Relaxed structures from a DFT study of In on Si's site in SiC (P63mc)

They can include metastable forms and reference structures, such as a clean host or a free molecule. Learned potentials proposed many of the starting structures, and made any amorphous part.

A periodic cell (C200InSi199, net moment 1 μB), relaxed in HSE06:
400
Lattice="15.3638 0 0 -7.6819 13.3055 0 0 0 20.1123" pbc="T T T"
Si 6.146 5.322 -0.002
Si 9.217 5.322 -0.002
Si 4.61 7.983 -0.002
Si 7.682 7.983 -0.001
Si 10.753 7.983 -0.002
Si -6.146 10.644 -0.002
Si 6.146 10.644 -0.002
C 0 -0.001 1.883
C 1.539 2.658 1.881
C 4.615 2.662 1.874
C 7.682 2.661 1.881
C 10.748 2.662 1.874
C 13.824 2.658 1.881
C 0 5.322 1.882
C 3.075 5.322 1.882
C 6.146 5.322 1.885
C 9.217 5.322 1.885
C 12.289 5.322 1.882
C -4.61 7.983 1.885
C -1.541 7.985 1.877
C 1.54 7.985 1.877
C 4.61 7.983 1.885
C 7.682 7.983 1.885
C -6.146 10.644 1.885
C -3.073 10.643 1.882
C 0 10.644 1.881
C 3.073 10.643 1.882
C 6.145 10.644 1.885
C -4.608 13.299 1.874
C -1.536 13.304 1.881
C 1.535 13.304 1.881
C 4.607 13.299 1.874
Si 0 1.773 2.512
Si 3.085 1.767 2.494
Si 6.148 1.773 2.508
Si 9.216 1.773 2.508
Si 12.279 1.767 2.494
Si -1.541 4.433 2.506
Si 1.54 4.433 2.506
Si 4.611 4.433 2.511
Si 7.682 4.434 2.513
Si 10.753 4.433 2.511
Si -3.075 7.096 2.51
Si 0 7.105 2.49
Si 3.074 7.096 2.51
Si 6.146 7.096 2.514
Si 9.217 7.096 2.514
Si -4.61 9.757 2.513
Si -1.537 9.758 2.508
Si 1.537 9.758 2.508
Si 4.609 9.757 2.513
Si 7.682 9.757 2.514
Si -6.145 12.419 2.512
Si -3.071 12.416 2.508
Si 0 12.417 2.509
Si 3.071 12.416 2.508
Si 6.145 12.419 2.512
C 0 1.776 4.403
C 3.099 1.759 4.368
C 6.151 1.77 4.399
C 9.212 1.77 4.399
C 12.265 1.759 4.368
C -1.541 4.433 4.399
C 1.541 4.433 4.399
C 4.611 4.433 4.404
C 7.682 4.434 4.405
C 10.753 4.433 4.404
C -3.074 7.096 4.404
C 0 7.123 4.374
C 3.074 7.096 4.404
C 6.146 7.096 4.406
C 9.218 7.096 4.406
C -4.61 9.757 4.405
C -1.537 9.76 4.4
C 1.537 9.76 4.4
C 4.609 9.757 4.405
C 7.682 9.758 4.406
C -6.145 12.419 4.404
C -3.068 12.413 4.399
C 0 12.416 4.401
C 3.068 12.413 4.399
C 6.144 12.419 4.404
Si 0 0.004 5.027
Si 1.57 2.641 4.996
Si 13.793 2.641 4.996
Si 4.618 2.655 5.021
Si 7.682 2.659 5.025
Si 10.745 2.655 5.021
Si 0 5.34 4.971
Si 3.075 5.321 5.026
Si 6.146 5.321 5.027
Si 9.217 5.321 5.027
Si 12.289 5.321 5.026
Si -1.541 7.988 5.018
Si 1.54 7.988 5.018
Si 4.611 7.984 5.027
Si 7.682 7.984 5.027
Si 10.753 7.984 5.027
Si -6.146 10.646 5.027
Si -3.073 10.644 5.024
Si 0 10.644 5.024
Si 3.073 10.644 5.024
Si 6.146 10.646 5.027
Si -4.602 13.302 5.018
Si -1.535 13.303 5.023
Si 1.534 13.303 5.023
Si 4.601 13.302 5.018
C 1.732 2.57 6.824
C 13.631 2.571 6.824
C 0 5.586 6.811
C 0 0.01 6.915
C 4.654 2.657 6.909
C 7.682 2.659 6.912
C 10.71 2.657 6.909
C 3.08 5.32 6.915
C 6.149 5.323 6.914
C 9.214 5.323 6.914
C 12.284 5.32 6.915
C -1.547 8.013 6.907
C 1.547 8.013 6.907
C 4.613 7.985 6.914
C 7.682 7.985 6.913
C 10.751 7.985 6.914
C -6.146 10.646 6.914
C -3.07 10.644 6.911
C 0 10.645 6.911
C 3.07 10.644 6.911
C 6.146 10.646 6.914
C -4.586 13.281 6.907
C -1.531 13.301 6.91
C 1.53 13.301 6.91
C 4.585 13.281 6.907
Si 1.567 0.869 7.536
Si 4.621 0.884 7.54
Si 7.682 0.886 7.541
Si 10.743 0.884 7.54
Si 13.796 0.869 7.536
Si 3.121 3.529 7.535
Si 6.161 3.547 7.542
Si 9.202 3.547 7.542
Si 12.242 3.529 7.535
Si 4.616 6.209 7.544
Si 7.682 6.212 7.543
Si 10.747 6.209 7.544
Si -3.086 8.879 7.547
Si 0 8.877 7.546
Si 3.086 8.879 7.547
Si 6.149 8.873 7.543
Si 9.215 8.873 7.543
Si -4.606 11.523 7.544
Si -1.535 11.531 7.542
Si 1.535 11.531 7.542
Si 4.605 11.523 7.544
Si 7.682 11.538 7.543
In 0 3.517 7.562
Si -1.57 6.24 7.554
Si 1.57 6.24 7.554
C 1.539 0.896 9.434
C 4.612 0.887 9.434
C 7.682 0.887 9.434
C 10.752 0.887 9.433
C 13.824 0.896 9.434
C 3.075 3.546 9.434
C 6.148 3.549 9.436
C 9.215 3.549 9.436
C 12.288 3.546 9.434
C -1.535 6.21 9.441
C 1.535 6.21 9.441
C 4.61 6.21 9.436
C 7.682 6.211 9.435
C 10.753 6.21 9.436
C -3.075 8.872 9.437
C 0 8.871 9.436
C 3.074 8.872 9.437
C 6.146 8.873 9.435
C 9.217 8.873 9.435
C -4.609 11.533 9.435
C -1.536 11.531 9.434
C 1.536 11.531 9.434
C 4.609 11.533 9.435
C 7.682 11.536 9.435
C 0 3.557 9.667
Si 0 0.009 10.053
Si 3.073 0.004 10.057
Si 6.146 0.001 10.056
Si 9.217 0.001 10.056
Si 12.29 0.004 10.057
Si 1.547 2.663 10.106
Si 4.611 2.661 10.058
Si 7.682 2.661 10.058
Si 10.752 2.661 10.058
Si 13.816 2.663 10.106
Si 0 5.333 10.113
Si 3.075 5.318 10.058
Si 6.147 5.322 10.057
Si 9.217 5.322 10.057
Si 12.289 5.318 10.058
Si -1.537 7.986 10.062
Si 1.537 7.986 10.062
Si 4.611 7.984 10.058
Si 7.682 7.985 10.057
Si 10.752 7.984 10.058
Si -6.147 10.648 10.056
Si -3.073 10.647 10.058
Si 0 10.646 10.057
Si 3.073 10.647 10.058
Si 6.146 10.648 10.056
C 0 0.004 11.942
C 3.075 0.001 11.945
C 6.146 0 11.943
C 9.218 0 11.942
C 12.289 0.001 11.945
C 4.612 2.66 11.946
C 7.682 2.661 11.944
C 10.752 2.66 11.946
C -3.073 5.323 11.945
C 3.072 5.323 11.945
C 6.145 5.323 11.943
C 9.218 5.323 11.943
C -4.61 7.984 11.943
C -1.537 7.987 11.947
C 1.536 7.987 11.947
C 4.609 7.984 11.943
C 7.682 7.985 11.942
C -6.146 10.646 11.942
C -3.073 10.646 11.943
C 0 10.645 11.943
C 3.073 10.646 11.943
C 6.146 10.646 11.942
C 1.554 2.653 11.984
C 13.809 2.653 11.984
C 0 5.347 11.987
Si 0 1.775 12.585
Si 3.082 1.77 12.59
Si 6.147 1.774 12.572
Si 9.217 1.774 12.572
Si 12.281 1.77 12.59
Si -1.538 4.437 12.587
Si 1.538 4.437 12.587
Si 4.609 4.435 12.573
Si 7.682 4.435 12.571
Si 10.754 4.435 12.573
Si -3.073 7.097 12.573
Si 0 7.11 12.594
Si 3.073 7.097 12.573
Si 6.146 7.097 12.571
Si 9.218 7.097 12.571
Si -4.61 9.759 12.571
Si -1.538 9.76 12.573
Si 1.537 9.76 12.573
Si 4.61 9.759 12.571
Si 7.682 9.759 12.571
Si -6.146 12.421 12.571
Si -3.073 12.419 12.572
Si 0 12.419 12.571
Si 3.072 12.419 12.572
Si 6.145 12.421 12.571
C 0 1.774 14.474
C 3.079 1.771 14.477
C 6.146 1.774 14.464
C 9.217 1.774 14.464
C 12.284 1.771 14.477
C -1.538 4.437 14.475
C 1.538 4.437 14.475
C 4.609 4.435 14.465
C 7.682 4.436 14.463
C 10.754 4.435 14.465
C -3.073 7.097 14.465
C 0 7.105 14.479
C 3.072 7.097 14.465
C 6.146 7.097 14.463
C 9.218 7.097 14.463
C -4.61 9.758 14.463
C -1.537 9.759 14.464
C 1.537 9.759 14.464
C 4.609 9.758 14.463
C 7.682 9.758 14.462
C -6.145 12.42 14.464
C -3.072 12.418 14.463
C 0 12.419 14.462
C 3.072 12.418 14.463
C 6.145 12.42 14.464
Si 0 0 15.087
Si 6.146 0 15.084
Si 9.218 0 15.084
Si 1.538 2.66 15.089
Si 4.612 2.661 15.089
Si 7.682 2.661 15.084
Si 10.751 2.661 15.089
Si 13.825 2.66 15.089
Si -3.075 5.323 15.088
Si 0 5.326 15.09
Si 3.074 5.323 15.088
Si 6.146 5.323 15.084
Si 9.218 5.323 15.084
Si -4.61 7.984 15.084
Si -1.538 7.987 15.09
Si 1.538 7.987 15.09
Si 4.61 7.984 15.084
Si 7.682 7.984 15.083
Si -6.146 10.645 15.083
Si -3.073 10.645 15.084
Si 0 10.646 15.084
Si 3.073 10.645 15.084
Si 6.146 10.645 15.083
Si -4.608 13.304 15.088
Si 4.607 13.304 15.088
C 0 -0.001 16.972
C 6.146 0 16.969
C 9.218 0 16.969
C -1.537 2.661 16.974
C 1.537 2.661 16.974
C 4.611 2.662 16.973
C 7.682 2.662 16.969
C 10.752 2.662 16.973
C -3.075 5.323 16.973
C 0 5.323 16.974
C 3.074 5.323 16.973
C 6.146 5.323 16.969
C 9.217 5.323 16.969
C -4.61 7.984 16.969
C -1.539 7.985 16.973
C 1.538 7.985 16.973
C 4.61 7.984 16.969
C 7.682 7.984 16.969
C -6.146 10.644 16.969
C -3.073 10.644 16.969
C 0 10.645 16.969
C 3.073 10.644 16.969
C 6.146 10.644 16.969
C -4.609 13.304 16.972
C 4.609 13.304 16.972
Si 1.536 0.886 17.599
Si 4.61 0.887 17.598
Si 7.682 0.887 17.597
Si 10.754 0.887 17.598
Si 13.827 0.886 17.599
Si 0 3.548 17.6
Si 3.073 3.549 17.599
Si 6.147 3.55 17.598
Si 9.217 3.55 17.598
Si 12.29 3.549 17.599
Si -1.538 6.21 17.599
Si 1.537 6.21 17.599
Si 4.61 6.21 17.599
Si 7.682 6.21 17.598
Si 10.753 6.21 17.599
Si -3.075 8.871 17.598
Si 0 8.871 17.598
Si 3.075 8.871 17.598
Si 6.146 8.871 17.598
Si 9.217 8.871 17.598
Si -4.61 11.53 17.598
Si -1.537 11.531 17.597
Si 1.537 11.531 17.597
Si 4.609 11.53 17.598
Si 7.682 11.531 17.599
C 1.536 0.886 19.489
C 4.61 0.886 19.488
C 7.682 0.887 19.488
C 10.754 0.886 19.488
C 13.827 0.886 19.489
C 0 3.547 19.49
C 3.073 3.548 19.489
C 6.147 3.55 19.487
C 9.216 3.55 19.487
C 12.29 3.548 19.489
C -1.537 6.209 19.49
C 1.537 6.209 19.49
C 4.61 6.21 19.49
C 7.682 6.21 19.49
C 10.753 6.21 19.49
C -3.075 8.87 19.488
C 0 8.87 19.489
C 3.075 8.87 19.488
C 6.146 8.87 19.49
C 9.217 8.87 19.49
C -4.61 11.528 19.487
C -1.537 11.531 19.488
C 1.537 11.531 19.488
C 4.609 11.528 19.487
C 7.682 11.53 19.49
Si 0 -0.001 20.11
Si 6.146 0 20.108
Si 9.218 0 20.108
Si 1.537 2.66 20.109
Si 4.612 2.662 20.105
Si 7.682 2.662 20.108
Si 10.751 2.662 20.105
Si 13.827 2.66 20.109
Si 0 5.321 20.108
Si 3.074 5.322 20.109
Si 12.289 5.322 20.109
Si -1.539 7.984 20.105
Si 1.539 7.984 20.105
Si -3.074 10.644 20.108
Si 0 10.644 20.108
Si 3.073 10.644 20.108
Si -4.609 13.302 20.105
Si 4.608 13.302 20.105

A periodic cell (C200InSi199, charge -1), relaxed in HSE06:
400
Lattice="15.3638 0 0 -7.6819 13.3055 0 0 0 20.1123" pbc="T T T"
Si 0 0 0.001
Si 12.291 0 0.001
Si -1.536 2.661 0.001
Si 1.536 2.661 0.001
Si 4.609 2.662 0
Si 7.681 2.662 0
Si 10.755 2.661 0.001
Si 3.073 5.323 0
Si 6.145 5.322 0
Si 9.218 5.323 0
Si 4.609 7.983 0
Si 7.682 7.983 0
Si 6.145 10.644 0.001
C 0.002 -0.001 1.883
C 3.078 0.002 1.875
C 6.145 0.001 1.881
C 9.213 0.002 1.874
C 12.289 -0.001 1.883
C -1.536 2.664 1.883
C 1.537 2.662 1.884
C 4.609 2.662 1.885
C 7.681 2.662 1.885
C 10.754 2.662 1.884
C 0.004 5.326 1.875
C 3.073 5.323 1.885
C 6.145 5.322 1.885
C 9.218 5.323 1.885
C 12.287 5.326 1.875
C -4.61 7.983 1.881
C -1.536 7.984 1.88
C 1.537 7.983 1.881
C 4.609 7.983 1.885
C 7.682 7.983 1.885
C -3.072 10.644 1.88
C -0.001 10.644 1.88
C 3.072 10.639 1.875
C 6.146 10.644 1.884
C 9.219 10.639 1.875
Si 0 1.774 2.518
Si 3.072 1.773 2.514
Si 6.145 1.774 2.515
Si 9.219 1.774 2.514
Si 12.291 1.774 2.518
Si -1.536 4.447 2.499
Si 1.535 4.435 2.514
Si 4.609 4.435 2.515
Si 7.682 4.435 2.515
Si 10.756 4.435 2.514
Si -3.073 7.098 2.51
Si 0.001 7.098 2.51
Si 3.073 7.097 2.515
Si 6.145 7.097 2.515
Si 9.218 7.097 2.515
Si -4.608 9.756 2.51
Si -1.536 9.758 2.511
Si 1.536 9.756 2.51
Si 4.609 9.758 2.514
Si 7.682 9.759 2.514
Si -6.136 12.413 2.499
Si -3.072 12.419 2.51
Si -0.001 12.419 2.51
Si 3.063 12.413 2.499
Si 6.145 12.419 2.518
C -0.001 1.774 4.405
C 3.073 1.773 4.405
C 6.145 1.774 4.405
C 9.218 1.773 4.405
C 12.292 1.774 4.405
C 1.536 4.436 4.405
C 4.609 4.435 4.406
C 7.682 4.435 4.406
C 10.755 4.436 4.405
C -1.536 4.463 4.37
C -3.074 7.102 4.399
C 0.001 7.102 4.399
C 3.073 7.096 4.405
C 6.145 7.097 4.406
C 9.218 7.097 4.405
C -4.605 9.754 4.399
C -1.537 9.757 4.4
C 1.532 9.754 4.399
C 4.608 9.758 4.405
C 7.683 9.758 4.405
C -6.121 12.405 4.37
C -3.068 12.417 4.399
C -0.006 12.417 4.399
C 3.048 12.405 4.37
C 6.145 12.419 4.405
Si 6.145 -0.001 5.026
Si -1.536 2.697 5.012
Si 1.532 2.659 5.031
Si 4.608 2.66 5.029
Si 7.683 2.66 5.029
Si 10.759 2.659 5.031
Si -3.072 5.33 5.024
Si -0.001 5.33 5.024
Si 3.071 5.322 5.029
Si 6.145 5.322 5.028
Si 9.22 5.322 5.029
Si -4.608 7.984 5.026
Si -1.536 7.985 5.024
Si 1.535 7.984 5.026
Si 4.609 7.985 5.029
Si 7.682 7.985 5.029
Si -6.138 10.642 5.024
Si -3.072 10.644 5.024
Si -0.002 10.644 5.024
Si 3.065 10.642 5.024
Si 6.145 10.65 5.031
Si -7.651 13.288 5.012
Si -4.603 13.301 5.024
Si 1.53 13.301 5.024
Si 4.578 13.288 5.012
C -1.536 2.881 6.834
C -7.492 13.196 6.834
C 4.419 13.196 6.834
C 6.145 0 6.912
C 1.534 2.66 6.916
C 4.611 2.662 6.914
C 7.68 2.663 6.914
C 10.757 2.66 6.916
C 3.075 5.323 6.914
C 6.145 5.322 6.914
C 9.216 5.324 6.914
C -3.091 5.359 6.91
C 0.018 5.359 6.91
C -4.609 7.984 6.912
C -1.536 7.989 6.91
C 1.536 7.984 6.912
C 4.609 7.981 6.914
C 7.682 7.981 6.914
C -6.123 10.611 6.91
C -3.068 10.642 6.91
C -0.005 10.642 6.91
C 3.05 10.611 6.91
C 6.145 10.647 6.916
C -4.569 13.303 6.91
C 1.496 13.303 6.91
Si 1.568 0.866 7.53
Si 4.621 0.885 7.541
Si 7.67 0.886 7.541
Si 10.723 0.866 7.53
In 13.827 0.887 7.549
Si 3.068 3.546 7.541
Si 6.145 3.549 7.542
Si 9.223 3.546 7.541
Si -0.003 3.587 7.53
Si 12.294 3.587 7.53
Si -1.536 6.217 7.537
Si 1.541 6.221 7.541
Si 4.61 6.209 7.542
Si 7.681 6.209 7.542
Si 10.75 6.221 7.541
Si -3.073 8.871 7.539
Si 0 8.871 7.539
Si 3.065 8.861 7.541
Si 6.145 8.876 7.541
Si 9.226 8.861 7.54
Si -4.603 11.528 7.537
Si -1.537 11.531 7.539
Si 1.53 11.528 7.537
Si 4.575 11.515 7.53
Si 7.716 11.515 7.53
C 1.536 0.883 9.434
C 4.611 0.887 9.436
C 7.68 0.887 9.436
C 10.756 0.883 9.434
C -0.005 3.55 9.434
C 3.072 3.548 9.435
C 6.146 3.549 9.435
C 9.219 3.548 9.435
C 12.296 3.55 9.434
C -1.536 6.211 9.433
C 1.537 6.211 9.436
C 4.609 6.209 9.435
C 7.682 6.209 9.435
C 10.754 6.211 9.436
C -3.073 8.871 9.434
C 0 8.871 9.434
C 3.072 8.869 9.436
C 6.146 8.871 9.435
C 9.219 8.869 9.436
C -4.607 11.531 9.433
C -1.536 11.531 9.434
C 1.535 11.531 9.433
C 4.606 11.535 9.434
C 7.686 11.535 9.434
C 13.827 0.887 9.675
Si 1.53 2.658 10.048
Si 10.761 2.658 10.048
Si 6.146 10.652 10.048
Si 3.07 0 10.054
Si 6.146 0 10.055
Si 9.221 0 10.054
Si -1.536 2.665 10.1
Si 4.608 2.661 10.054
Si 7.683 2.661 10.054
Si -3.071 5.32 10.054
Si -0.001 5.32 10.054
Si 3.072 5.322 10.054
Si 6.146 5.322 10.054
Si 9.219 5.321 10.054
Si -4.609 7.983 10.055
Si -1.536 7.983 10.053
Si 1.537 7.983 10.055
Si 4.61 7.985 10.054
Si 7.682 7.985 10.054
Si -6.147 10.647 10.054
Si -3.073 10.645 10.053
Si 0 10.645 10.053
Si 3.074 10.647 10.054
Si -7.679 13.304 10.1
Si 4.606 13.304 10.1
C 6.146 0 11.943
C 1.535 2.661 11.942
C 4.609 2.661 11.942
C 7.682 2.661 11.942
C 10.756 2.66 11.942
C -3.072 5.326 11.945
C 0 5.326 11.945
C 3.073 5.322 11.942
C 6.146 5.322 11.942
C 9.219 5.322 11.942
C -4.609 7.984 11.943
C -1.536 7.984 11.942
C 1.536 7.984 11.943
C 4.609 7.984 11.942
C 7.682 7.984 11.942
C -6.143 10.643 11.946
C -3.072 10.644 11.942
C -0.001 10.644 11.942
C 3.07 10.643 11.946
C 6.146 10.646 11.942
C -4.606 13.304 11.946
C 1.534 13.304 11.945
C -1.536 2.684 11.985
C -7.662 13.294 11.985
C 4.589 13.294 11.985
Si 0 1.774 12.582
Si 3.071 1.773 12.569
Si 6.146 1.774 12.569
Si 9.22 1.773 12.569
Si 12.291 1.774 12.582
Si -1.536 4.446 12.589
Si 1.535 4.434 12.569
Si 4.609 4.435 12.569
Si 7.682 4.435 12.569
Si 10.756 4.434 12.569
Si -3.073 7.097 12.57
Si 0 7.097 12.57
Si 3.073 7.097 12.569
Si 6.146 7.097 12.569
Si 9.218 7.096 12.569
Si -4.609 9.757 12.57
Si -1.536 9.758 12.569
Si 1.536 9.757 12.57
Si 4.609 9.76 12.569
Si 7.682 9.76 12.569
Si -6.137 12.414 12.589
Si -3.072 12.419 12.57
Si -0.001 12.419 12.57
Si 3.064 12.414 12.589
Si 6.145 12.419 12.582
C 0.002 1.775 14.474
C 3.073 1.774 14.464
C 6.146 1.774 14.462
C 9.218 1.774 14.464
C 12.289 1.775 14.474
C -1.536 4.444 14.478
C 1.536 4.436 14.464
C 4.609 4.435 14.462
C 7.682 4.435 14.462
C 10.755 4.436 14.464
C -3.073 7.098 14.464
C 0 7.098 14.464
C 3.073 7.096 14.462
C 6.146 7.096 14.462
C 9.218 7.096 14.462
C -4.608 9.757 14.464
C -1.536 9.758 14.462
C 1.535 9.757 14.464
C 4.609 9.758 14.464
C 7.682 9.758 14.464
C -6.138 12.414 14.478
C -3.072 12.418 14.464
C -0.001 12.418 14.464
C 3.065 12.414 14.478
C 6.145 12.417 14.474
Si 0.002 -0.001 15.088
Si 3.076 0 15.088
Si 6.146 0 15.082
Si 9.215 0 15.088
Si 12.289 -0.001 15.088
Si -1.536 2.664 15.088
Si 1.537 2.662 15.087
Si 4.609 2.661 15.082
Si 7.682 2.661 15.082
Si 10.754 2.662 15.086
Si -3.074 5.325 15.088
Si 0.001 5.325 15.088
Si 3.073 5.322 15.082
Si 6.146 5.322 15.082
Si 9.218 5.322 15.082
Si -4.609 7.984 15.083
Si -1.536 7.984 15.083
Si 1.536 7.984 15.083
Si 4.609 7.984 15.082
Si 7.682 7.984 15.082
Si -6.144 10.642 15.088
Si -3.072 10.644 15.083
Si 0 10.644 15.083
Si 3.071 10.642 15.088
Si 6.145 10.644 15.086
C 0.001 0 16.974
C 3.075 0.001 16.973
C 6.146 0.001 16.968
C 9.216 0.001 16.973
C 12.29 0 16.974
C -1.536 2.662 16.974
C 1.538 2.662 16.972
C 4.61 2.662 16.969
C 7.681 2.662 16.969
C 10.753 2.662 16.972
C -3.075 5.324 16.973
C 0.002 5.324 16.973
C 3.074 5.322 16.969
C 6.145 5.322 16.969
C 9.217 5.322 16.969
C -4.61 7.983 16.968
C -1.536 7.984 16.969
C 1.537 7.983 16.968
C 4.61 7.983 16.969
C 7.681 7.983 16.969
C -6.146 10.642 16.973
C -3.073 10.644 16.969
C 0 10.644 16.969
C 3.073 10.642 16.973
C 6.145 10.643 16.972
Si 1.537 0.888 17.6
Si 4.61 0.889 17.598
Si 7.681 0.889 17.598
Si 10.754 0.888 17.6
Si 13.827 0.887 17.601
Si 0.001 3.548 17.6
Si 3.073 3.549 17.599
Si 6.146 3.549 17.598
Si 9.218 3.549 17.599
Si 12.29 3.548 17.6
Si -1.536 6.21 17.598
Si 1.538 6.21 17.598
Si 4.61 6.209 17.598
Si 7.681 6.209 17.598
Si 10.753 6.21 17.598
Si -3.073 8.87 17.597
Si 0 8.87 17.597
Si 3.073 8.869 17.598
Si 6.145 8.87 17.599
Si 9.218 8.869 17.598
Si -4.609 11.531 17.598
Si -1.536 11.532 17.597
Si 1.536 11.531 17.598
Si 4.609 11.531 17.6
Si 7.682 11.531 17.6
C 1.537 0.888 19.49
C 4.611 0.889 19.487
C 7.68 0.889 19.487
C 10.754 0.888 19.49
C 13.827 0.887 19.49
C 0.001 3.549 19.49
C 3.073 3.549 19.49
C 6.145 3.549 19.49
C 9.218 3.549 19.49
C 12.29 3.549 19.49
C -1.536 6.21 19.488
C 1.539 6.21 19.487
C 4.61 6.209 19.49
C 7.681 6.209 19.49
C 10.752 6.21 19.487
C -3.073 8.87 19.488
C 0 8.87 19.488
C 3.073 8.868 19.487
C 6.145 8.87 19.49
C 9.218 8.868 19.487
C -4.609 11.531 19.488
C -1.536 11.532 19.488
C 1.536 11.531 19.488
C 4.609 11.531 19.49
C 7.682 11.531 19.49
Si 3.075 0.002 20.107
Si 6.145 0.001 20.11
Si 9.216 0.002 20.107
Si 0.002 5.324 20.107
Si 12.289 5.324 20.107
Si -4.61 7.983 20.11
Si -1.536 7.983 20.109
Si 1.537 7.983 20.11
Si -3.073 10.645 20.109
Si 0 10.645 20.109
Si 3.073 10.642 20.107
Si 9.218 10.642 20.107
